Relaxed structures: Fm-3m TaN(100) on P3121 Te(10-10)

8 cells of TaN(100) on 3 of Te(10-10), with [001] along [1-210]; the film is strained by +1.8% and +1.7% in the plane and −0.4% along its normal. The learned potential PET-MAD placed the film on the substrate, for up to three pairs of terminations. DFT then relaxed up to 6 Å on each side of the interface, with the rest of the substrate held and the rest of the film rigid, and the same atoms of each slab alone.

The interface (48 N, 48 Ta and 54 Te atoms), relaxed in r2SCAN+rVV10:
150
Lattice="4.4666 0 0 0 17.851 0 0 0 50.4" pbc="T T F"
Te 2.749 5.838 7.524
Te 2.749 11.788 7.524
Te 2.749 17.738 7.524
Te 1.069 1.902 8.436
Te 1.069 7.852 8.436
Te 1.069 13.802 8.436
Te 2.817 3.876 9.548
Te 2.817 9.826 9.548
Te 2.817 15.777 9.548
Te 0.573 5.936 11.444
Te 0.573 11.886 11.444
Te 0.573 17.837 11.444
Te 3.282 1.983 12.457
Te 3.282 7.934 12.457
Te 3.282 13.884 12.457
Te 0.592 3.967 13.484
Te 0.592 9.917 13.484
Te 0.592 15.868 13.484
Te 2.826 0 15.3
Te 2.826 5.95 15.3
Te 2.826 11.901 15.3
Te 1.048 1.983 16.326
Te 1.048 7.934 16.326
Te 1.048 13.884 16.326
Te 2.826 3.967 17.352
Te 2.826 9.917 17.352
Te 2.826 15.868 17.352
Te 0.592 0 19.168
Te 0.592 5.95 19.168
Te 0.592 11.901 19.168
Te 3.282 1.983 20.194
Te 3.282 7.934 20.194
Te 3.282 13.884 20.194
Te 0.592 3.967 21.22
Te 0.592 9.917 21.22
Te 0.592 15.868 21.22
Te 2.826 0 23.036
Te 2.826 5.95 23.036
Te 2.826 11.901 23.036
Te 1.048 1.983 24.062
Te 1.048 7.934 24.062
Te 1.048 13.884 24.062
Te 2.767 4.059 25.085
Te 2.862 9.958 25.065
Te 2.719 15.898 25.053
Te 0.121 6.859 26.365
Te 1.023 0.127 29.13
Te 3.194 2.38 29.142
Te 3.229 11.294 29.139
Te 0.92 13.578 29.146
Te 3.279 15.745 29.142
Te 1.073 4.55 29.177
Te 3.109 6.862 29.224
Te 0.941 9.121 29.177
N 3.328 0.14 31.872
N 0.9 11.312 31.893
Ta 1.099 0.098 32.008
Ta 3.209 2.231 32.033
N 1.014 2.369 32.033
N 3.258 4.514 31.995
Ta 0.998 4.705 32.045
N 0.97 6.921 32.001
N 3.203 9.079 32.019
Ta 0.999 9.215 32.038
Ta 3.127 11.356 32.017
Ta 1.04 13.443 32.021
N 3.262 13.587 32.001
N 0.964 15.714 32.015
Ta 3.169 15.876 32.019
Ta 3.236 6.73 32.058
Ta 3.096 0.159 34.077
Ta 3.325 4.767 34.133
Ta 1.139 11.278 34.095
N 0.825 0.051 34.203
Ta 1.087 2.23 34.186
N 3.299 2.459 34.19
N 1.083 4.467 34.206
Ta 0.868 6.711 34.151
N 3.114 7.009 34.212
N 0.912 9.007 34.209
Ta 3.113 9.228 34.156
N 3.426 11.403 34.195
N 0.872 13.509 34.21
Ta 3.103 13.564 34.153
Ta 1.123 15.705 34.173
N 3.36 15.784 34.195
N 3.28 0.029 36.27
Ta 3.018 2.26 36.349
N 0.772 2.544 36.319
N 3.088 4.509 36.296
N 1.168 6.999 36.296
N 3.456 8.984 36.301
Ta 3.169 11.196 36.343
N 0.948 11.466 36.286
N 3.366 13.428 36.309
N 0.857 15.93 36.323
Ta 1.052 0.305 36.365
Ta 0.874 4.775 36.366
Ta 3.375 6.783 36.358
Ta 1.199 9.206 36.388
Ta 1.124 13.688 36.39
Ta 3.094 15.653 36.356
Ta 3.144 0.097 38.427
Ta 0.911 2.329 38.427
Ta 3.144 4.56 38.427
Ta 0.911 6.791 38.427
Ta 3.144 9.023 38.427
Ta 0.911 11.254 38.427
Ta 3.144 13.485 38.427
Ta 0.911 15.717 38.427
N 0.898 0.089 38.582
N 3.132 2.321 38.582
N 0.898 4.552 38.582
N 3.132 6.783 38.582
N 0.898 9.015 38.582
N 3.132 11.246 38.582
N 0.898 13.477 38.582
N 3.132 15.709 38.582
N 3.253 0.177 40.603
N 1.02 2.409 40.603
N 3.253 4.64 40.603
N 1.02 6.871 40.603
N 3.253 9.103 40.603
N 1.02 11.334 40.603
N 3.253 13.566 40.603
N 1.02 15.797 40.603
Ta 1.018 0.176 40.822
Ta 3.252 2.408 40.822
Ta 1.018 4.639 40.822
Ta 3.252 6.87 40.822
Ta 1.018 9.102 40.822
Ta 3.252 11.333 40.822
Ta 1.018 13.565 40.822
Ta 3.252 15.796 40.822
Ta 3.127 0.109 42.74
Ta 0.893 2.34 42.74
Ta 3.127 4.572 42.74
Ta 0.893 6.803 42.74
Ta 3.127 9.034 42.74
Ta 0.893 11.266 42.74
Ta 3.127 13.497 42.74
Ta 0.893 15.729 42.74
N 0.897 0.112 43.083
N 3.131 2.344 43.083
N 0.897 4.575 43.083
N 3.131 6.806 43.083
N 0.897 9.038 43.083
N 3.131 11.269 43.083
N 0.897 13.5 43.083
N 3.131 15.732 43.083

The strained slab of Fm-3m TaN(100) alone (48 N and 48 Ta atoms), relaxed in r2SCAN+rVV10:
96
Lattice="4.4666 0 0 0 17.851 0 0 0 25.6" pbc="T T F"
N 2.886 0.401 7.207
N 0.68 2.573 7.177
N 2.887 4.862 7.211
N 0.679 7.033 7.18
N 2.886 9.325 7.21
N 0.678 11.495 7.18
N 2.885 13.789 7.213
N 0.677 15.961 7.184
Ta 0.666 0.331 7.525
Ta 2.944 2.636 7.54
Ta 0.667 4.787 7.525
Ta 2.942 7.1 7.541
Ta 0.666 9.249 7.525
Ta 2.942 11.562 7.541
Ta 0.665 13.71 7.526
Ta 2.941 16.031 7.541
Ta 2.886 0.234 9.507
Ta 0.482 2.683 9.467
Ta 2.884 4.697 9.509
Ta 0.481 7.146 9.468
Ta 2.884 9.16 9.508
Ta 0.481 11.61 9.467
Ta 2.883 13.623 9.51
Ta 0.481 16.073 9.469
N 0.657 0.47 9.6
N 2.714 2.454 9.6
N 0.654 4.933 9.6
N 2.713 6.916 9.6
N 0.654 9.396 9.6
N 2.713 11.379 9.6
N 0.653 13.86 9.6
N 2.713 15.841 9.6
N 0.638 2.552 11.645
N 0.639 7.015 11.645
N 0.638 11.477 11.645
N 0.64 15.94 11.646
N 3.001 0.493 11.655
N 3.002 4.956 11.656
N 3.001 9.419 11.655
N 3.002 13.882 11.657
Ta 0.774 0.322 11.816
Ta 2.869 2.722 11.781
Ta 0.774 4.784 11.817
Ta 2.87 7.185 11.782
Ta 0.773 9.248 11.816
Ta 2.869 11.648 11.781
Ta 0.774 13.71 11.816
Ta 2.871 16.111 11.782
Ta 2.649 0.274 13.812
Ta 0.416 2.505 13.812
Ta 2.649 4.737 13.812
Ta 0.416 6.968 13.812
Ta 2.649 9.2 13.812
Ta 0.416 11.431 13.812
Ta 2.649 13.662 13.812
Ta 0.416 15.894 13.812
N 0.403 0.266 13.967
N 2.636 2.497 13.967
N 0.403 4.729 13.967
N 2.636 6.96 13.967
N 0.403 9.191 13.967
N 2.636 11.423 13.967
N 0.403 13.654 13.967
N 2.636 15.886 13.967
N 2.758 0.354 15.988
N 0.525 2.585 15.988
N 2.758 4.817 15.988
N 0.525 7.048 15.988
N 2.758 9.28 15.988
N 0.525 11.511 15.988
N 2.758 13.742 15.988
N 0.525 15.974 15.988
Ta 0.523 0.353 16.207
Ta 2.756 2.585 16.207
Ta 0.523 4.816 16.207
Ta 2.756 7.047 16.207
Ta 0.523 9.279 16.207
Ta 2.756 11.51 16.207
Ta 0.523 13.742 16.207
Ta 2.756 15.973 16.207
Ta 2.631 0.286 18.125
Ta 0.398 2.517 18.125
Ta 2.631 4.748 18.125
Ta 0.398 6.98 18.125
Ta 2.631 9.211 18.125
Ta 0.398 11.443 18.125
Ta 2.631 13.674 18.125
Ta 0.398 15.905 18.125
N 0.402 0.289 18.468
N 2.635 2.52 18.468
N 0.402 4.752 18.468
N 2.635 6.983 18.468
N 0.402 9.214 18.468
N 2.635 11.446 18.468
N 0.402 13.677 18.468
N 2.635 15.909 18.468
